Relaxed structures from a DFT study of Ta(N(CH3)2)3 adsorbed on Al-terminated Al3Ta(110)

They can include metastable forms and reference structures, such as a clean host or a free molecule. Learned potentials proposed many of the starting structures, and made any amorphous part.

A slab (Al88C6H18N3Ta25), relaxed in rev-vdW-DF2 with the first 64 atoms held:
140
Lattice="13.8361 0 0 -3.2695 13.4442 0 0 0 27.5" pbc="T T F"
Al 2.39 0.84 6
Al 9.308 0.84 6
Al 0.252 2.521 6
Al 7.17 2.521 6
Al 5.032 4.201 6
Al 11.95 4.201 6
Al 2.893 5.882 6
Al 9.811 5.882 6
Al 0.755 7.562 6
Al 7.673 7.562 6
Al -1.383 9.243 6
Al 5.535 9.243 6
Al 3.397 10.923 6
Al 10.315 10.923 6
Al 1.259 12.604 6
Al 8.177 12.604 6
Al 0 0 7.36
Ta 6.918 0 7.36
Al 4.78 1.681 7.36
Ta 11.698 1.681 7.36
Ta 2.642 3.361 7.36
Al 9.56 3.361 7.36
Al 0.503 5.042 7.36
Ta 7.421 5.042 7.36
Ta -1.635 6.722 7.36
Al 5.283 6.722 7.36
Ta 3.145 8.403 7.36
Al 10.063 8.403 7.36
Al 1.007 10.083 7.36
Ta 7.925 10.083 7.36
Ta -1.131 11.764 7.36
Al 5.787 11.764 7.36
Al 2.39 0.84 8.72
Al 9.308 0.84 8.72
Al 0.252 2.521 8.72
Al 7.17 2.521 8.72
Al 5.032 4.201 8.72
Al 11.95 4.201 8.72
Al 2.893 5.882 8.72
Al 9.811 5.882 8.72
Al 0.755 7.562 8.72
Al 7.673 7.562 8.72
Al -1.383 9.243 8.72
Al 5.535 9.243 8.72
Al 3.397 10.923 8.72
Al 10.315 10.923 8.72
Al 1.259 12.604 8.72
Al 8.177 12.604 8.72
Ta 0 0 10.079
Al 6.918 0 10.079
Ta 4.78 1.681 10.079
Al 11.698 1.681 10.079
Al 2.642 3.361 10.079
Ta 9.56 3.361 10.079
Ta 0.503 5.042 10.079
Al 7.421 5.042 10.079
Al -1.635 6.722 10.079
Ta 5.283 6.722 10.079
Al 3.145 8.403 10.079
Ta 10.063 8.403 10.079
Ta 1.007 10.083 10.079
Al 7.925 10.083 10.079
Al -1.131 11.764 10.079
Ta 5.787 11.764 10.079
Al 2.39 0.838 11.45
Al 9.306 0.84 11.409
Al 0.254 2.52 11.383
Al 7.168 2.522 11.415
Al 5.029 4.197 11.414
Al 11.949 4.203 11.409
Al 2.892 5.881 11.415
Al 9.809 5.882 11.414
Al 0.754 7.562 11.397
Al 7.677 7.566 11.414
Al -1.385 9.247 11.421
Al 5.535 9.245 11.415
Al 3.397 10.924 11.397
Al 10.316 10.923 11.449
Al 1.254 12.604 11.425
Al 8.177 12.602 11.385
Ta 6.915 0.003 12.78
Ta 11.691 1.685 12.78
Ta 2.626 3.349 12.8
Ta 7.414 5.047 12.795
Ta 12.197 6.724 12.78
Ta 3.147 8.401 12.782
Ta 7.932 10.101 12.799
Ta -1.118 11.751 12.812
Al 4.762 1.666 13.01
Al 9.554 3.366 13.005
Al 0.499 5.053 12.983
Al 5.279 6.725 13.009
Al 10.072 8.422 13.008
Al 1.027 10.069 12.952
Al 5.775 11.765 12.984
Al -3.269 13.442 13
Al 9.291 0.853 14.048
Al 0.222 2.568 13.979
Al 11.933 4.215 14.048
Al 0.762 7.539 14.029
Al 3.421 10.923 14.03
Al 8.125 12.621 13.982
Al 7.163 2.521 14.053
Al 5.022 4.199 14.056
Al 2.888 5.87 14.054
Al 9.809 5.888 14.053
Al 7.672 7.572 14.056
Al -1.379 9.201 14.076
Al 5.545 9.25 14.054
Al 1.299 12.613 14.087
Al 2.386 0.887 14.232
Al 10.264 10.911 14.233
Ta -1.097 11.734 15.535
H 1.565 9.642 15.731
N 2.115 0.456 16.193
H 0.081 1.09 16.238
N 10.623 11.235 16.197
H 9.487 13.037 16.289
H 4.209 0.276 16.602
H 11.328 9.245 16.566
C 1 1.18 16.831
C 1.26 9.877 16.758
N 0.123 10.769 16.767
H 3.517 1.895 16.916
H 1.244 2.257 16.911
H 9.588 9.499 16.887
H 8.667 11.602 16.944
C 9.644 12.115 16.862
C 3.324 0.807 16.981
C 10.591 9.96 16.959
H 1.019 8.927 17.275
H 2.124 10.335 17.279
H 0.803 0.802 17.85
H 9.971 12.384 17.883
H 3.185 0.55 18.046
H 10.807 10.137 18.027
C -0.271 11.077 18.147
H -1.143 11.755 18.175
H -0.544 10.153 18.69
H 0.557 11.567 18.69

A slab (Al88C6H18N3Ta25), relaxed in rev-vdW-DF2 with the first 64 atoms held:
140
Lattice="13.8361 0 0 -3.2695 13.4442 0 0 0 27.5" pbc="T T F"
Al 2.39 0.84 6
Al 9.308 0.84 6
Al 0.252 2.521 6
Al 7.17 2.521 6
Al 5.032 4.201 6
Al 11.95 4.201 6
Al 2.893 5.882 6
Al 9.811 5.882 6
Al 0.755 7.562 6
Al 7.673 7.562 6
Al -1.383 9.243 6
Al 5.535 9.243 6
Al 3.397 10.923 6
Al 10.315 10.923 6
Al 1.259 12.604 6
Al 8.177 12.604 6
Al 0 0 7.36
Ta 6.918 0 7.36
Al 4.78 1.681 7.36
Ta 11.698 1.681 7.36
Ta 2.642 3.361 7.36
Al 9.56 3.361 7.36
Al 0.503 5.042 7.36
Ta 7.421 5.042 7.36
Ta -1.635 6.722 7.36
Al 5.283 6.722 7.36
Ta 3.145 8.403 7.36
Al 10.063 8.403 7.36
Al 1.007 10.083 7.36
Ta 7.925 10.083 7.36
Ta -1.131 11.764 7.36
Al 5.787 11.764 7.36
Al 2.39 0.84 8.72
Al 9.308 0.84 8.72
Al 0.252 2.521 8.72
Al 7.17 2.521 8.72
Al 5.032 4.201 8.72
Al 11.95 4.201 8.72
Al 2.893 5.882 8.72
Al 9.811 5.882 8.72
Al 0.755 7.562 8.72
Al 7.673 7.562 8.72
Al -1.383 9.243 8.72
Al 5.535 9.243 8.72
Al 3.397 10.923 8.72
Al 10.315 10.923 8.72
Al 1.259 12.604 8.72
Al 8.177 12.604 8.72
Ta 0 0 10.079
Al 6.918 0 10.079
Ta 4.78 1.681 10.079
Al 11.698 1.681 10.079
Al 2.642 3.361 10.079
Ta 9.56 3.361 10.079
Ta 0.503 5.042 10.079
Al 7.421 5.042 10.079
Al -1.635 6.722 10.079
Ta 5.283 6.722 10.079
Al 3.145 8.403 10.079
Ta 10.063 8.403 10.079
Ta 1.007 10.083 10.079
Al 7.925 10.083 10.079
Al -1.131 11.764 10.079
Ta 5.787 11.764 10.079
Al 2.385 0.839 11.418
Al 9.308 0.842 11.378
Al 0.25 2.513 11.416
Al 7.17 2.524 11.414
Al 5.034 4.209 11.417
Al 11.948 4.199 11.412
Al 2.898 5.884 11.416
Al 9.809 5.88 11.385
Al 0.755 7.563 11.41
Al 7.674 7.565 11.432
Al -1.383 9.243 11.406
Al 5.541 9.255 11.443
Al 3.394 10.924 11.398
Al 10.309 10.915 11.419
Al 1.255 12.604 11.413
Al 8.173 12.605 11.434
Ta 6.911 0.005 12.785
Ta 11.681 1.668 12.793
Ta 2.641 3.362 12.794
Ta 7.438 5.062 12.799
Ta -1.626 6.715 12.778
Ta 3.142 8.416 12.786
Ta 7.925 10.091 12.801
Ta -1.142 11.757 12.796
Al 10.065 8.373 12.925
Al 4.777 1.686 13.009
Al 9.559 3.367 12.977
Al 0.505 5.036 13.008
Al 5.309 6.748 13.041
Al 0.992 10.081 12.993
Al 5.787 11.784 12.99
Al 10.538 13.408 13.034
Al 9.276 0.894 13.976
Al 9.85 5.84 13.993
Al 0.762 7.56 14.047
Al -1.375 9.225 14.044
Al 3.354 10.946 14.022
Al 2.38 0.84 14.054
Al 0.244 2.51 14.054
Al 7.158 2.548 14.053
Al 5.032 4.211 14.057
Al 11.961 4.176 14.051
Al 2.897 5.891 14.053
Al 5.455 9.241 14.14
Al 10.307 10.857 14.071
Al 1.239 12.612 14.053
Al 7.74 7.577 14.17
Al 8.159 12.624 14.177
Ta 7.515 10.076 15.646
H 10.215 8.435 15.964
N 8.122 8.052 16.124
N 7.931 12.235 16.133
H 5.855 12.715 16.241
H 10.025 12.035 16.502
H 10.234 0.625 16.641
H 9.796 6.813 16.598
C 9.508 7.884 16.6
H 4.234 9.774 16.588
H 6.192 7.319 16.656
C 6.803 12.977 16.734
H 12.632 0.219 16.817
H 7.527 6.146 16.846
C 9.151 12.58 16.893
C 7.24 7.207 16.964
N 6.227 10.048 17.188
C 4.824 9.906 17.506
H 9.607 8.249 17.64
H 6.705 12.75 17.808
H 7.335 7.47 18.03
H 4.438 10.796 18.045
H 9.036 12.33 17.963
H 4.646 9.027 18.159
H 8.109 10.218 18.17
C 7.024 10.167 18.404
H 6.777 11.072 18.992
H 6.881 9.295 19.068

A slab (Al88C6H18N3Ta25), relaxed in rev-vdW-DF2 with the first 64 atoms held:
140
Lattice="13.8361 0 0 -3.2695 13.4442 0 0 0 27.5" pbc="T T F"
Al 2.39 0.84 6
Al 9.308 0.84 6
Al 0.252 2.521 6
Al 7.17 2.521 6
Al 5.032 4.201 6
Al 11.95 4.201 6
Al 2.893 5.882 6
Al 9.811 5.882 6
Al 0.755 7.562 6
Al 7.673 7.562 6
Al -1.383 9.243 6
Al 5.535 9.243 6
Al 3.397 10.923 6
Al 10.315 10.923 6
Al 1.259 12.604 6
Al 8.177 12.604 6
Al 0 0 7.36
Ta 6.918 0 7.36
Al 4.78 1.681 7.36
Ta 11.698 1.681 7.36
Ta 2.642 3.361 7.36
Al 9.56 3.361 7.36
Al 0.503 5.042 7.36
Ta 7.421 5.042 7.36
Ta -1.635 6.722 7.36
Al 5.283 6.722 7.36
Ta 3.145 8.403 7.36
Al 10.063 8.403 7.36
Al 1.007 10.083 7.36
Ta 7.925 10.083 7.36
Ta -1.131 11.764 7.36
Al 5.787 11.764 7.36
Al 2.39 0.84 8.72
Al 9.308 0.84 8.72
Al 0.252 2.521 8.72
Al 7.17 2.521 8.72
Al 5.032 4.201 8.72
Al 11.95 4.201 8.72
Al 2.893 5.882 8.72
Al 9.811 5.882 8.72
Al 0.755 7.562 8.72
Al 7.673 7.562 8.72
Al -1.383 9.243 8.72
Al 5.535 9.243 8.72
Al 3.397 10.923 8.72
Al 10.315 10.923 8.72
Al 1.259 12.604 8.72
Al 8.177 12.604 8.72
Ta 0 0 10.079
Al 6.918 0 10.079
Ta 4.78 1.681 10.079
Al 11.698 1.681 10.079
Al 2.642 3.361 10.079
Ta 9.56 3.361 10.079
Ta 0.503 5.042 10.079
Al 7.421 5.042 10.079
Al -1.635 6.722 10.079
Ta 5.283 6.722 10.079
Al 3.145 8.403 10.079
Ta 10.063 8.403 10.079
Ta 1.007 10.083 10.079
Al 7.925 10.083 10.079
Al -1.131 11.764 10.079
Ta 5.787 11.764 10.079
Al 2.389 0.843 11.384
Al 9.313 0.84 11.424
Al 0.25 2.521 11.449
Al 7.17 2.52 11.397
Al 5.032 4.199 11.415
Al 11.951 4.197 11.423
Al 2.89 5.879 11.414
Al 9.812 5.882 11.397
Al 0.757 7.562 11.414
Al 7.675 7.563 11.415
Al -1.383 9.241 11.409
Al 5.537 9.247 11.414
Al 3.398 10.921 11.414
Al 10.312 10.924 11.384
Al 1.26 12.604 11.409
Al 8.177 12.606 11.45
Ta 11.684 1.692 12.812
Ta 2.635 3.344 12.8
Ta 7.42 5.043 12.782
Ta -1.631 6.72 12.78
Ta 3.152 8.397 12.795
Ta 7.941 10.095 12.8
Ta -1.125 11.759 12.78
Ta 3.652 13.441 12.78
Al -0.001 0.002 13
Al 4.792 1.679 12.983
Al 9.54 3.376 12.952
Al 0.494 5.022 13.009
Al 5.287 6.72 13.009
Al 10.067 8.391 12.983
Al 1.013 10.079 13.006
Al 5.804 11.778 13.009
Al 2.442 0.823 13.981
Al 7.145 2.522 14.029
Al 9.805 5.905 14.029
Al -1.367 9.229 14.048
Al 10.345 10.877 13.98
Al 1.276 12.592 14.048
Al 9.267 0.832 14.082
Al 5.021 4.194 14.054
Al 11.947 4.244 14.08
Al 2.894 5.872 14.056
Al 0.758 7.556 14.053
Al 7.678 7.574 14.054
Al 5.545 9.245 14.056
Al 3.404 10.923 14.053
Al 0.301 2.532 14.232
Al 8.18 12.555 14.233
Ta 11.664 1.71 15.534
H 9 3.799 15.73
N -0.056 2.195 16.195
N 8.438 12.984 16.195
H 1.064 0.383 16.273
H 10.466 12.332 16.254
H -0.747 4.188 16.574
H 6.342 13.181 16.594
N 10.44 2.669 16.767
C 9.301 3.559 16.758
C 9.542 12.252 16.841
C 0.918 1.303 16.852
H 1.899 1.808 16.933
H 0.992 3.917 16.898
H 9.289 11.178 16.922
H 7.02 11.555 16.905
C -0.016 3.465 16.965
C 7.221 12.641 16.975
H 8.436 3.096 17.273
H 9.537 4.506 17.28
H 0.592 1.032 17.873
H 9.737 12.631 17.861
H -0.235 3.282 18.032
H 7.357 12.893 18.041
C 10.833 2.362 18.147
H 11.704 1.682 18.175
H 10.005 1.872 18.69
H 11.108 3.285 18.689
